Relaxed structures from a DFT study of SiH3(NEt2) adsorbed on bare Ir(111)

They can include metastable forms and reference structures, such as a clean host or a free molecule. Learned potentials proposed many of the starting structures, and made any amorphous part.

A slab (C4H13Ir64NSi), relaxed in r2SCAN+rVV10 with the first 32 atoms held:
83
Lattice="10.8437 0 0 -5.4218 9.3909 0 0 0 28" pbc="T T F"
Ir 0 1.565 5
Ir 2.711 1.565 5
Ir 5.422 1.565 5
Ir 8.133 1.565 5
Ir -1.355 3.913 5
Ir 1.355 3.913 5
Ir 4.066 3.913 5
Ir 6.777 3.913 5
Ir -2.711 6.261 5
Ir 0 6.261 5
Ir 2.711 6.261 5
Ir 5.422 6.261 5
Ir -4.066 8.608 5
Ir -1.355 8.608 5
Ir 1.355 8.608 5
Ir 4.066 8.608 5
Ir 1.355 0.783 7.213
Ir 4.066 0.783 7.213
Ir 6.777 0.783 7.213
Ir 9.488 0.783 7.213
Ir 0 3.13 7.213
Ir 2.711 3.13 7.213
Ir 5.422 3.13 7.213
Ir 8.133 3.13 7.213
Ir -1.355 5.478 7.213
Ir 1.355 5.478 7.213
Ir 4.066 5.478 7.213
Ir 6.777 5.478 7.213
Ir -2.711 7.826 7.213
Ir 0 7.826 7.213
Ir 2.711 7.826 7.213
Ir 5.422 7.826 7.213
Ir 0.017 0.004 9.411
Ir 2.712 0.016 9.422
Ir -1.346 2.346 9.386
Ir 1.359 2.336 9.416
Ir 4.061 2.34 9.397
Ir 6.784 2.336 9.396
Ir -2.698 4.689 9.382
Ir 0.011 4.682 9.387
Ir 2.716 4.681 9.391
Ir 5.426 4.687 9.383
Ir -4.058 7.05 9.392
Ir 1.364 7.042 9.383
Ir -1.352 7.051 9.387
Ir 4.076 7.052 9.386
Ir 0.004 9.389 9.382
Ir 2.727 9.389 9.392
Ir 5.455 1.56 11.559
Ir 8.103 1.583 11.58
Ir -1.369 3.94 11.556
Ir 4.085 3.935 11.553
Ir 6.781 3.918 11.559
Ir 1.361 3.962 11.578
Ir -2.7 6.247 11.557
Ir 5.425 6.244 11.555
Ir 0.013 6.26 11.556
Ir 2.718 6.263 11.558
Ir -4.048 8.555 11.58
Ir -1.322 8.582 11.558
Ir 1.352 8.591 11.561
Ir 4.057 8.563 11.588
Ir -0.014 1.587 11.659
Ir 2.781 1.56 11.793
H 9.5 0.789 12.614
H 3.356 1.572 13.288
H -4.194 8.488 13.422
Si 1.288 1.986 13.556
H 1.372 3.243 14.346
H -2.713 8.969 14.305
C -3.781 8.864 14.492
H 9.892 0.071 14.826
N 1.054 0.724 14.785
H -1.09 2.567 14.769
H -3.526 6.821 15.018
C -0.26 0.668 15.443
H 5.707 7.427 15.404
C -4.078 7.685 15.39
C -0.866 2.035 15.699
H 9.034 1.911 16.231
H -0.206 2.658 16.304
H 10.699 0.139 16.392
H -3.75 7.896 16.412

A slab (C4H13Ir64NSi), relaxed in r2SCAN+rVV10 with the first 32 atoms held:
83
Lattice="10.8437 0 0 -5.4218 9.3909 0 0 0 28" pbc="T T F"
Ir 0 1.565 5
Ir 2.711 1.565 5
Ir 5.422 1.565 5
Ir 8.133 1.565 5
Ir -1.355 3.913 5
Ir 1.355 3.913 5
Ir 4.066 3.913 5
Ir 6.777 3.913 5
Ir -2.711 6.261 5
Ir 0 6.261 5
Ir 2.711 6.261 5
Ir 5.422 6.261 5
Ir -4.066 8.608 5
Ir -1.355 8.608 5
Ir 1.355 8.608 5
Ir 4.066 8.608 5
Ir 1.355 0.783 7.213
Ir 4.066 0.783 7.213
Ir 6.777 0.783 7.213
Ir 9.488 0.783 7.213
Ir 0 3.13 7.213
Ir 2.711 3.13 7.213
Ir 5.422 3.13 7.213
Ir 8.133 3.13 7.213
Ir -1.355 5.478 7.213
Ir 1.355 5.478 7.213
Ir 4.066 5.478 7.213
Ir 6.777 5.478 7.213
Ir -2.711 7.826 7.213
Ir 0 7.826 7.213
Ir 2.711 7.826 7.213
Ir 5.422 7.826 7.213
Ir 0.005 0.006 9.384
Ir 8.134 0.001 9.391
Ir -1.348 2.349 9.386
Ir 4.071 2.347 9.383
Ir 6.791 2.349 9.392
Ir 1.355 2.356 9.396
Ir -2.696 4.693 9.398
Ir -0.002 4.699 9.437
Ir 2.703 4.698 9.395
Ir 5.435 4.691 9.386
Ir -4.051 7.038 9.384
Ir -1.338 7.027 9.409
Ir 1.35 7.032 9.398
Ir 4.064 7.041 9.383
Ir -2.7 9.384 9.386
Ir 0.008 9.385 9.385
Ir 0.013 1.545 11.555
Ir 8.14 1.531 11.585
Ir 2.722 1.556 11.554
Ir 5.411 1.561 11.56
Ir 1.404 3.886 11.589
Ir 4.079 3.916 11.555
Ir 6.723 3.926 11.582
Ir -2.75 6.301 11.571
Ir 2.744 6.273 11.552
Ir 5.422 6.269 11.556
Ir -4.071 8.614 11.559
Ir -1.361 8.642 11.559
Ir 1.367 8.632 11.555
Ir 4.074 8.609 11.559
Ir -1.358 3.909 11.668
Ir 0.023 6.316 11.807
H 8.159 3.091 12.608
H 0.378 6.835 13.277
H 1.483 3.734 13.423
Si -0.993 5.189 13.588
H 1.799 5.255 14.316
H -2.076 5.842 14.369
C 1.37 4.27 14.497
H -0.496 2.314 14.723
N -0.004 4.367 14.808
H 8.14 3.478 14.933
H 3.287 3.501 14.995
H 1.984 2.37 15.36
C -0.598 3.165 15.418
C 2.266 3.423 15.372
C 8.788 3.338 15.802
H 8.447 2.437 16.313
H -0.022 2.921 16.313
H 2.244 3.786 16.402
H -2.19 4.19 16.469

A slab (C4H13Ir64NSi), relaxed in r2SCAN+rVV10 with the first 32 atoms held:
83
Lattice="10.8437 0 0 -5.4218 9.3909 0 0 0 28" pbc="T T F"
Ir 0 1.565 5
Ir 2.711 1.565 5
Ir 5.422 1.565 5
Ir 8.133 1.565 5
Ir -1.355 3.913 5
Ir 1.355 3.913 5
Ir 4.066 3.913 5
Ir 6.777 3.913 5
Ir -2.711 6.261 5
Ir 0 6.261 5
Ir 2.711 6.261 5
Ir 5.422 6.261 5
Ir -4.066 8.608 5
Ir -1.355 8.608 5
Ir 1.355 8.608 5
Ir 4.066 8.608 5
Ir 1.355 0.783 7.213
Ir 4.066 0.783 7.213
Ir 6.777 0.783 7.213
Ir 9.488 0.783 7.213
Ir 0 3.13 7.213
Ir 2.711 3.13 7.213
Ir 5.422 3.13 7.213
Ir 8.133 3.13 7.213
Ir -1.355 5.478 7.213
Ir 1.355 5.478 7.213
Ir 4.066 5.478 7.213
Ir 6.777 5.478 7.213
Ir -2.711 7.826 7.213
Ir 0 7.826 7.213
Ir 2.711 7.826 7.213
Ir 5.422 7.826 7.213
Ir 0.005 0.004 9.382
Ir 2.714 0.005 9.387
Ir 8.14 0.005 9.384
Ir 4.067 2.347 9.386
Ir 6.789 2.346 9.386
Ir -1.345 2.359 9.406
Ir 1.357 2.356 9.395
Ir -2.695 4.687 9.398
Ir 0.003 4.68 9.44
Ir 2.712 4.688 9.387
Ir 5.425 4.684 9.396
Ir -4.058 7.03 9.383
Ir -1.347 7.024 9.395
Ir 1.353 7.028 9.397
Ir 4.064 7.028 9.384
Ir 0.004 9.387 9.383
Ir 0 1.516 11.567
Ir 2.729 1.52 11.557
Ir 8.113 1.537 11.557
Ir 5.426 1.553 11.56
Ir 4.092 3.908 11.599
Ir 6.745 3.904 11.558
Ir -2.736 6.281 11.553
Ir -0.006 6.311 11.585
Ir 2.725 6.289 11.553
Ir 5.423 6.27 11.558
Ir -4.072 8.602 11.558
Ir -1.361 8.614 11.554
Ir 1.363 8.616 11.556
Ir 4.069 8.602 11.559
Ir 1.377 3.886 11.699
Ir -1.414 3.896 11.804
H 2.719 4.048 12.783
H -2.055 3.947 13.269
H 0.085 6.43 13.427
Si 0.055 3.55 13.595
H -1.405 5.947 14.295
H 0.009 2.295 14.386
C -0.341 6.065 14.494
N 0.253 4.823 14.815
H 2.273 5.439 14.808
H 2.373 2.939 14.946
H -0.633 8.11 14.99
C -0.069 7.26 15.378
H 0.985 7.536 15.394
C 1.569 4.902 15.466
C 2.147 3.545 15.827
H 3.085 3.692 16.365
H 1.464 5.498 16.375
H -0.4 7.059 16.4
H 1.464 2.982 16.465

A slab (C4H13Ir64NSi), relaxed in r2SCAN+rVV10 with the first 32 atoms held:
83
Lattice="10.8437 0 0 -5.4218 9.3909 0 0 0 28" pbc="T T F"
Ir 0 1.565 5
Ir 2.711 1.565 5
Ir 5.422 1.565 5
Ir 8.133 1.565 5
Ir -1.355 3.913 5
Ir 1.355 3.913 5
Ir 4.066 3.913 5
Ir 6.777 3.913 5
Ir -2.711 6.261 5
Ir 0 6.261 5
Ir 2.711 6.261 5
Ir 5.422 6.261 5
Ir -4.066 8.608 5
Ir -1.355 8.608 5
Ir 1.355 8.608 5
Ir 4.066 8.608 5
Ir 1.355 0.783 7.213
Ir 4.066 0.783 7.213
Ir 6.777 0.783 7.213
Ir 9.488 0.783 7.213
Ir 0 3.13 7.213
Ir 2.711 3.13 7.213
Ir 5.422 3.13 7.213
Ir 8.133 3.13 7.213
Ir -1.355 5.478 7.213
Ir 1.355 5.478 7.213
Ir 4.066 5.478 7.213
Ir 6.777 5.478 7.213
Ir -2.711 7.826 7.213
Ir 0 7.826 7.213
Ir 2.711 7.826 7.213
Ir 5.422 7.826 7.213
Ir 1.366 2.349 9.394
Ir 4.074 2.339 9.382
Ir 6.778 2.348 9.387
Ir -1.348 2.358 9.385
Ir -2.693 4.709 9.401
Ir -0.002 4.711 9.401
Ir 2.713 4.694 9.38
Ir 5.433 4.694 9.382
Ir -4.04 7.04 9.402
Ir -1.352 7.04 9.428
Ir 1.339 7.036 9.403
Ir 4.071 7.034 9.394
Ir -5.405 9.381 9.384
Ir -2.695 9.37 9.403
Ir -0.005 9.369 9.404
Ir 2.705 9.379 9.385
Ir -0.008 1.562 11.56
Ir 2.696 1.597 11.556
Ir 5.447 1.59 11.554
Ir 8.14 1.561 11.56
Ir -1.353 3.866 11.559
Ir 1.376 3.881 11.557
Ir 4.073 3.91 11.557
Ir 6.77 3.882 11.553
Ir 2.749 6.259 11.557
Ir 5.39 6.258 11.555
Ir -4.112 8.635 11.56
Ir 1.397 8.629 11.558
Ir 4.066 8.617 11.559
Ir -2.799 6.206 11.719
Ir 0.099 6.198 11.735
Ir -1.355 8.719 11.734
H -3.331 5.978 13.205
H 0.588 5.958 13.235
H -1.37 9.283 13.228
Si -1.347 7.062 13.313
H -3.618 8.664 14.841
H -1.436 4.945 14.928
N -1.363 7.038 14.991
H -1.232 9.081 15.43
H 0.853 5.538 15.692
C -1.297 5.739 15.671
C -1.742 8.192 15.81
C -3.246 8.425 15.841
H -3.775 7.537 16.193
C 0.021 5.528 16.399
H -2.143 5.66 16.363
H -3.495 9.257 16.503
H -1.354 8.024 16.819
H 0.02 4.566 16.916
H 0.197 6.31 17.139

A slab (C4H13Ir64NSi), relaxed in r2SCAN+rVV10 with the first 32 atoms held:
83
Lattice="10.8437 0 0 -5.4218 9.3909 0 0 0 28" pbc="T T F"
Ir 0 1.565 5
Ir 2.711 1.565 5
Ir 5.422 1.565 5
Ir 8.133 1.565 5
Ir -1.355 3.913 5
Ir 1.355 3.913 5
Ir 4.066 3.913 5
Ir 6.777 3.913 5
Ir -2.711 6.261 5
Ir 0 6.261 5
Ir 2.711 6.261 5
Ir 5.422 6.261 5
Ir -4.066 8.608 5
Ir -1.355 8.608 5
Ir 1.355 8.608 5
Ir 4.066 8.608 5
Ir 1.355 0.783 7.213
Ir 4.066 0.783 7.213
Ir 6.777 0.783 7.213
Ir 9.488 0.783 7.213
Ir 0 3.13 7.213
Ir 2.711 3.13 7.213
Ir 5.422 3.13 7.213
Ir 8.133 3.13 7.213
Ir -1.355 5.478 7.213
Ir 1.355 5.478 7.213
Ir 4.066 5.478 7.213
Ir 6.777 5.478 7.213
Ir -2.711 7.826 7.213
Ir 0 7.826 7.213
Ir 2.711 7.826 7.213
Ir 5.422 7.826 7.213
Ir -1.338 2.339 9.381
Ir 1.377 2.326 9.409
Ir 4.06 2.326 9.412
Ir 6.777 2.338 9.382
Ir -2.701 4.707 9.383
Ir 0.009 4.699 9.388
Ir 2.721 4.69 9.383
Ir 5.429 4.7 9.386
Ir -4.051 7.047 9.395
Ir 1.359 7.042 9.382
Ir 4.082 7.042 9.39
Ir -1.353 7.059 9.404
Ir -5.406 9.386 9.387
Ir -2.711 9.384 9.435
Ir -0.011 9.384 9.396
Ir 2.716 9.38 9.395
Ir -0.03 1.588 11.548
Ir 5.46 1.585 11.549
Ir 8.137 1.575 11.559
Ir -1.357 3.908 11.556
Ir 1.36 3.928 11.551
Ir 4.083 3.928 11.551
Ir 6.793 3.908 11.557
Ir -2.692 6.217 11.56
Ir 0.025 6.229 11.555
Ir 2.71 6.249 11.557
Ir 5.424 6.217 11.582
Ir 1.396 8.606 11.557
Ir 4.036 8.622 11.58
Ir 2.718 1.628 11.692
Ir -4.091 8.599 11.666
Ir -1.265 8.572 11.762
H 5.425 7.85 12.638
H -0.671 8.44 13.24
Si -2.763 8.995 13.481
N 2.701 1.376 13.906
H 1.422 3.797 13.953
H 3.988 3.801 13.973
H 0.629 1.27 14.067
H 4.772 1.3 14.078
C 1.448 1.73 14.635
C 3.942 1.734 14.649
C 1.136 3.204 14.833
H -2.782 8.295 14.799
C 4.227 3.209 14.868
H 0.058 3.325 14.956
H 5.294 3.338 15.056
H 1.486 1.222 15.609
H 3.905 1.212 15.615
H 1.633 3.634 15.7
H 3.676 3.632 15.705

A slab (C4H13Ir64NSi), relaxed in r2SCAN+rVV10 with the first 32 atoms held:
83
Lattice="10.8437 0 0 -5.4218 9.3909 0 0 0 28" pbc="T T F"
Ir 0 1.565 5
Ir 2.711 1.565 5
Ir 5.422 1.565 5
Ir 8.133 1.565 5
Ir -1.355 3.913 5
Ir 1.355 3.913 5
Ir 4.066 3.913 5
Ir 6.777 3.913 5
Ir -2.711 6.261 5
Ir 0 6.261 5
Ir 2.711 6.261 5
Ir 5.422 6.261 5
Ir -4.066 8.608 5
Ir -1.355 8.608 5
Ir 1.355 8.608 5
Ir 4.066 8.608 5
Ir 1.355 0.783 7.213
Ir 4.066 0.783 7.213
Ir 6.777 0.783 7.213
Ir 9.488 0.783 7.213
Ir 0 3.13 7.213
Ir 2.711 3.13 7.213
Ir 5.422 3.13 7.213
Ir 8.133 3.13 7.213
Ir -1.355 5.478 7.213
Ir 1.355 5.478 7.213
Ir 4.066 5.478 7.213
Ir 6.777 5.478 7.213
Ir -2.711 7.826 7.213
Ir 0 7.826 7.213
Ir 2.711 7.826 7.213
Ir 5.422 7.826 7.213
Ir 1.366 2.349 9.395
Ir 4.074 2.338 9.382
Ir 6.778 2.347 9.387
Ir -1.349 2.358 9.384
Ir -2.694 4.71 9.402
Ir -0.002 4.713 9.402
Ir 2.713 4.694 9.38
Ir 5.433 4.694 9.382
Ir -4.04 7.041 9.402
Ir -1.352 7.041 9.428
Ir 1.34 7.037 9.401
Ir 4.071 7.033 9.394
Ir -5.405 9.381 9.383
Ir -2.696 9.37 9.402
Ir -0.005 9.368 9.403
Ir 2.704 9.379 9.385
Ir -0.009 1.562 11.559
Ir 2.695 1.598 11.558
Ir 5.447 1.589 11.554
Ir 8.139 1.561 11.56
Ir -1.353 3.866 11.558
Ir 1.375 3.882 11.557
Ir 4.073 3.91 11.557
Ir 6.769 3.881 11.554
Ir 2.747 6.258 11.556
Ir 5.389 6.258 11.556
Ir -4.114 8.634 11.559
Ir 1.396 8.629 11.559
Ir 4.065 8.617 11.559
Ir -2.799 6.207 11.725
Ir 0.096 6.204 11.735
Ir -1.353 8.712 11.735
H -3.351 5.99 13.207
H 0.582 5.954 13.233
H -1.483 9.371 13.177
Si -1.355 7.056 13.325
H -1.542 4.348 14.331
H -3.314 9.111 14.938
N -1.411 7.085 15.012
H -0.815 9.08 15.18
C -1.282 4.616 15.36
H -0.194 4.656 15.433
H -3.003 5.862 15.713
C -1.439 8.367 15.725
C -1.909 5.933 15.781
C -2.841 8.931 15.908
H -1.648 3.811 16
H 2.617 0.489 16.448
H -3.475 8.245 16.472
H -0.956 8.214 16.697
H -1.669 6.132 16.83

A slab (C4H13Ir64NSi), relaxed in r2SCAN+rVV10 with the first 32 atoms held:
83
Lattice="10.8437 0 0 -5.4218 9.3909 0 0 0 28" pbc="T T F"
Ir 0 1.565 5
Ir 2.711 1.565 5
Ir 5.422 1.565 5
Ir 8.133 1.565 5
Ir -1.355 3.913 5
Ir 1.355 3.913 5
Ir 4.066 3.913 5
Ir 6.777 3.913 5
Ir -2.711 6.261 5
Ir 0 6.261 5
Ir 2.711 6.261 5
Ir 5.422 6.261 5
Ir -4.066 8.608 5
Ir -1.355 8.608 5
Ir 1.355 8.608 5
Ir 4.066 8.608 5
Ir 1.355 0.783 7.213
Ir 4.066 0.783 7.213
Ir 6.777 0.783 7.213
Ir 9.488 0.783 7.213
Ir 0 3.13 7.213
Ir 2.711 3.13 7.213
Ir 5.422 3.13 7.213
Ir 8.133 3.13 7.213
Ir -1.355 5.478 7.213
Ir 1.355 5.478 7.213
Ir 4.066 5.478 7.213
Ir 6.777 5.478 7.213
Ir -2.711 7.826 7.213
Ir 0 7.826 7.213
Ir 2.711 7.826 7.213
Ir 5.422 7.826 7.213
Ir 10.837 0.001 9.422
Ir 1.362 2.341 9.384
Ir 4.067 2.339 9.384
Ir 6.802 2.329 9.415
Ir 9.497 2.329 9.42
Ir -2.699 4.684 9.386
Ir 0.004 4.684 9.383
Ir 2.714 4.69 9.389
Ir 5.428 4.694 9.387
Ir -1.35 7.039 9.381
Ir 1.366 7.043 9.381
Ir 4.074 7.047 9.387
Ir -4.069 7.051 9.387
Ir -2.721 9.388 9.389
Ir 0.014 9.384 9.383
Ir 2.73 9.387 9.425
Ir 1.315 8.585 11.55
Ir 2.751 1.553 11.585
Ir 5.401 1.561 11.551
Ir 1.361 3.942 11.579
Ir 4.077 3.914 11.555
Ir 6.767 3.926 11.552
Ir -1.365 3.955 11.554
Ir 2.697 6.237 11.55
Ir 5.437 6.234 11.555
Ir -2.708 6.262 11.557
Ir -0.001 6.259 11.557
Ir -4.027 8.571 11.57
Ir -1.358 8.601 11.554
Ir 0.013 1.585 11.673
Ir 8.079 1.596 11.687
Ir 4.053 8.541 11.768
H 1.315 2.308 12.64
H 3.875 7.899 13.219
Si 9.871 0.629 13.503
N 8.304 1.466 13.895
H -1.614 3.339 14.009
H 6.702 3.717 13.971
H 1.745 9.104 13.97
H 6.295 1.157 14.431
C 7.252 0.641 14.549
C 8.531 2.751 14.62
H 10.529 0.309 14.799
C 7.284 3.562 14.892
H 7.571 4.548 15.261
H 9.048 2.525 15.561
H 6.625 3.096 15.625
C 7.528 0.307 16.006
H 3.059 9.179 16.126
H 1.318 9.034 16.364
H 7.535 1.19 16.646

A slab (C4H13Ir64NSi), relaxed in r2SCAN+rVV10 with the first 32 atoms held:
83
Lattice="10.8437 0 0 -5.4218 9.3909 0 0 0 28" pbc="T T F"
Ir 0 1.565 5
Ir 2.711 1.565 5
Ir 5.422 1.565 5
Ir 8.133 1.565 5
Ir -1.355 3.913 5
Ir 1.355 3.913 5
Ir 4.066 3.913 5
Ir 6.777 3.913 5
Ir -2.711 6.261 5
Ir 0 6.261 5
Ir 2.711 6.261 5
Ir 5.422 6.261 5
Ir -4.066 8.608 5
Ir -1.355 8.608 5
Ir 1.355 8.608 5
Ir 4.066 8.608 5
Ir 1.355 0.783 7.213
Ir 4.066 0.783 7.213
Ir 6.777 0.783 7.213
Ir 9.488 0.783 7.213
Ir 0 3.13 7.213
Ir 2.711 3.13 7.213
Ir 5.422 3.13 7.213
Ir 8.133 3.13 7.213
Ir -1.355 5.478 7.213
Ir 1.355 5.478 7.213
Ir 4.066 5.478 7.213
Ir 6.777 5.478 7.213
Ir -2.711 7.826 7.213
Ir 0 7.826 7.213
Ir 2.711 7.826 7.213
Ir 5.422 7.826 7.213
Ir 2.71 0.008 9.388
Ir 8.145 0.002 9.386
Ir -1.333 2.346 9.411
Ir 1.356 2.349 9.42
Ir 4.06 2.347 9.387
Ir 6.793 2.342 9.388
Ir -2.694 4.688 9.392
Ir 0.018 4.679 9.422
Ir 2.71 4.684 9.398
Ir 5.423 4.69 9.386
Ir -4.06 7.048 9.381
Ir -1.341 7.033 9.387
Ir 1.364 7.036 9.381
Ir 4.072 7.042 9.392
Ir -5.409 9.388 9.389
Ir 0.007 9.388 9.383
Ir 2.772 1.546 11.576
Ir 5.431 1.564 11.559
Ir 8.106 1.56 11.56
Ir -1.396 3.93 11.583
Ir 4.101 3.915 11.557
Ir 6.765 3.914 11.554
Ir 5.43 6.246 11.557
Ir -2.712 6.27 11.554
Ir -0.001 6.297 11.556
Ir 2.725 6.285 11.553
Ir -4.031 8.569 11.581
Ir -1.348 8.611 11.556
Ir 1.357 8.611 11.558
Ir 4.043 8.59 11.587
Ir -0.011 1.552 11.675
Ir 1.391 3.964 11.794
H 10.791 0.048 12.629
H 1.678 4.516 13.267
H -1.595 3.841 13.434
Si 0.95 2.52 13.575
H -0.494 4.987 14.254
H 1.99 1.834 14.39
C -1.068 4.089 14.486
N -0.204 3.017 14.807
H -2.846 5.176 14.89
H -0.146 0.997 15.322
H 9.09 1.668 15.291
C -2.243 4.409 15.38
C -0.723 1.888 15.594
H 7.962 3.545 15.562
H -1.898 4.805 16.337
C -0.614 2.1 17.096
H 0.424 2.29 17.373
H -1.215 2.943 17.433
H 9.889 1.208 17.624

A slab (C4H13Ir64NSi), relaxed in r2SCAN+rVV10 with the first 32 atoms held:
83
Lattice="10.8437 0 0 -5.4218 9.3909 0 0 0 28" pbc="T T F"
Ir 0 1.565 5
Ir 2.711 1.565 5
Ir 5.422 1.565 5
Ir 8.133 1.565 5
Ir -1.355 3.913 5
Ir 1.355 3.913 5
Ir 4.066 3.913 5
Ir 6.777 3.913 5
Ir -2.711 6.261 5
Ir 0 6.261 5
Ir 2.711 6.261 5
Ir 5.422 6.261 5
Ir -4.066 8.608 5
Ir -1.355 8.608 5
Ir 1.355 8.608 5
Ir 4.066 8.608 5
Ir 1.355 0.783 7.213
Ir 4.066 0.783 7.213
Ir 6.777 0.783 7.213
Ir 9.488 0.783 7.213
Ir 0 3.13 7.213
Ir 2.711 3.13 7.213
Ir 5.422 3.13 7.213
Ir 8.133 3.13 7.213
Ir -1.355 5.478 7.213
Ir 1.355 5.478 7.213
Ir 4.066 5.478 7.213
Ir 6.777 5.478 7.213
Ir -2.711 7.826 7.213
Ir 0 7.826 7.213
Ir 2.711 7.826 7.213
Ir 5.422 7.826 7.213
Ir 0.009 0.008 9.386
Ir 2.724 0 9.392
Ir 8.133 -0.001 9.391
Ir 4.072 2.344 9.382
Ir 6.791 2.344 9.39
Ir -1.338 2.353 9.397
Ir 1.355 2.363 9.402
Ir -2.69 4.692 9.395
Ir 0.004 4.693 9.423
Ir 2.698 4.688 9.401
Ir 5.428 4.684 9.391
Ir -4.047 7.032 9.385
Ir -1.34 7.026 9.398
Ir 1.36 7.026 9.395
Ir 4.065 7.033 9.385
Ir 0.01 9.382 9.39
Ir 0.013 1.518 11.558
Ir 2.732 1.536 11.557
Ir 8.135 1.52 11.583
Ir 5.42 1.566 11.559
Ir 4.101 3.91 11.557
Ir 6.741 3.924 11.58
Ir -2.752 6.285 11.559
Ir 2.76 6.273 11.555
Ir 5.426 6.266 11.558
Ir -4.069 8.603 11.558
Ir -1.382 8.633 11.58
Ir 1.395 8.629 11.584
Ir 4.078 8.602 11.559
Ir -1.389 3.885 11.666
Ir 1.442 3.865 11.747
Ir 0.012 6.301 11.668
H 8.159 3.125 12.645
H 0.014 7.802 12.649
H 1.874 3.557 13.247
Si -0.074 4.728 13.344
H 2.367 5.763 14.52
H -0.458 1.85 14.744
H -2.051 3.739 14.976
N -0.153 4.611 15.024
H 1.217 7.005 15.036
C 1.788 6.136 15.37
C -1.156 3.707 15.603
C -0.673 2.268 15.731
C 0.882 5.069 15.953
H 2.502 6.466 16.126
H 9.401 1.649 16.198
H 0.231 2.198 16.338
H 1.486 4.216 16.29
H -1.439 4.114 16.58
H 0.37 5.465 16.838

A slab (C4H13Ir64NSi), relaxed in r2SCAN+rVV10 with the first 32 atoms held:
83
Lattice="10.8437 0 0 -5.4218 9.3909 0 0 0 28" pbc="T T F"
Ir 0 1.565 5
Ir 2.711 1.565 5
Ir 5.422 1.565 5
Ir 8.133 1.565 5
Ir -1.355 3.913 5
Ir 1.355 3.913 5
Ir 4.066 3.913 5
Ir 6.777 3.913 5
Ir -2.711 6.261 5
Ir 0 6.261 5
Ir 2.711 6.261 5
Ir 5.422 6.261 5
Ir -4.066 8.608 5
Ir -1.355 8.608 5
Ir 1.355 8.608 5
Ir 4.066 8.608 5
Ir 1.355 0.783 7.213
Ir 4.066 0.783 7.213
Ir 6.777 0.783 7.213
Ir 9.488 0.783 7.213
Ir 0 3.13 7.213
Ir 2.711 3.13 7.213
Ir 5.422 3.13 7.213
Ir 8.133 3.13 7.213
Ir -1.355 5.478 7.213
Ir 1.355 5.478 7.213
Ir 4.066 5.478 7.213
Ir 6.777 5.478 7.213
Ir -2.711 7.826 7.213
Ir 0 7.826 7.213
Ir 2.711 7.826 7.213
Ir 5.422 7.826 7.213
Ir 4.079 2.35 9.391
Ir 6.788 2.341 9.383
Ir -1.352 2.35 9.389
Ir 1.366 2.358 9.385
Ir -2.697 4.695 9.39
Ir 0.019 4.701 9.391
Ir 2.713 4.713 9.404
Ir 5.427 4.695 9.381
Ir -4.06 7.034 9.393
Ir -1.335 7.044 9.392
Ir 1.356 7.039 9.421
Ir 4.051 7.038 9.404
Ir -2.692 9.383 9.385
Ir 0.019 9.372 9.405
Ir 2.708 9.37 9.406
Ir 5.418 9.381 9.386
Ir 0.013 1.564 11.559
Ir 2.71 1.564 11.559
Ir 5.414 1.595 11.556
Ir 8.158 1.594 11.554
Ir -1.348 3.873 11.585
Ir 1.373 3.869 11.558
Ir 4.09 3.886 11.557
Ir 6.776 3.905 11.558
Ir -0.036 6.237 11.636
Ir -2.744 6.277 11.582
Ir 5.464 6.261 11.559
Ir -4.062 8.619 11.558
Ir -1.392 8.642 11.561
Ir 4.112 8.633 11.558
Ir 1.36 8.71 11.749
Ir 2.811 6.209 11.755
H -1.359 5.468 12.634
H 1.462 9.255 13.243
H 3.331 6.033 13.252
Si 1.309 7.015 13.32
H -1.479 7.433 14.895
N 1.271 6.992 14.999
H 1.989 5.024 15.063
H 0.478 8.909 15.269
C 1.836 5.864 15.748
H 3.898 6.501 15.68
C 0.439 7.932 15.758
C -1.009 7.476 15.881
H -1.076 6.484 16.331
C 3.149 6.226 16.425
H 1.097 5.528 16.483
H -1.579 8.172 16.499
H 0.893 8.06 16.746
H 3.529 5.379 16.999
H 3.024 7.069 17.106

A slab (C4H13Ir64NSi), relaxed in rev-vdW-DF2 with the first 32 atoms held:
83
Lattice="10.9141 0 0 -5.4571 9.4519 0 0 0 28.182" pbc="T T F"
Ir 0 1.575 5.033
Ir 2.729 1.575 5.033
Ir 5.457 1.575 5.033
Ir 8.186 1.575 5.033
Ir -1.364 3.938 5.033
Ir 1.364 3.938 5.033
Ir 4.092 3.938 5.033
Ir 6.821 3.938 5.033
Ir -2.729 6.302 5.033
Ir 0 6.302 5.033
Ir 2.729 6.302 5.033
Ir 5.457 6.302 5.033
Ir -4.092 8.664 5.033
Ir -1.364 8.664 5.033
Ir 1.364 8.664 5.033
Ir 4.092 8.664 5.033
Ir 1.364 0.788 7.26
Ir 4.092 0.788 7.26
Ir 6.821 0.788 7.26
Ir 9.55 0.788 7.26
Ir 0 3.15 7.26
Ir 2.729 3.15 7.26
Ir 5.457 3.15 7.26
Ir 8.186 3.15 7.26
Ir -1.364 5.514 7.26
Ir 1.364 5.514 7.26
Ir 4.092 5.514 7.26
Ir 6.821 5.514 7.26
Ir -2.729 7.877 7.26
Ir 0 7.877 7.26
Ir 2.729 7.877 7.26
Ir 5.457 7.877 7.26
Ir 0.007 0.007 9.446
Ir 4.098 2.36 9.443
Ir -4.075 7.079 9.445
Ir 4.091 7.08 9.445
Ir 2.74 0 9.453
Ir 8.186 -0.001 9.451
Ir -1.348 2.369 9.46
Ir 1.364 2.378 9.465
Ir 6.833 2.359 9.452
Ir -2.709 4.723 9.457
Ir 0.004 4.724 9.483
Ir 2.716 4.719 9.462
Ir 5.463 4.716 9.452
Ir -1.349 7.073 9.46
Ir 1.368 7.072 9.458
Ir 0.009 9.444 9.452
Ir 0.013 1.528 11.635
Ir 2.75 1.545 11.634
Ir 5.455 1.576 11.636
Ir 4.129 3.936 11.633
Ir -2.772 6.326 11.636
Ir 2.777 6.314 11.633
Ir 5.461 6.307 11.634
Ir -4.097 8.659 11.634
Ir 4.104 8.658 11.634
Ir 8.187 1.529 11.658
Ir -1.403 3.91 11.734
Ir 6.783 3.951 11.655
Ir 0.01 6.345 11.738
Ir -1.392 8.689 11.655
Ir 1.404 8.685 11.658
Ir 1.454 3.889 11.814
H 8.214 3.143 12.73
H 0.012 7.851 12.737
H 1.93 3.557 13.312
Si -0.07 4.747 13.421
H 2.307 5.954 14.547
H -0.51 1.858 14.934
H -2.062 3.825 15.063
N -0.123 4.62 15.114
H 1.168 7.046 15.372
C 1.806 6.161 15.507
C -1.173 3.777 15.712
C -0.755 2.321 15.904
C 0.998 4.968 15.999
H 1.667 4.096 16.136
H 2.593 6.403 16.235
H 9.337 1.746 16.355
H 0.122 2.232 16.561
H -1.458 4.233 16.677
H 0.566 5.197 16.99
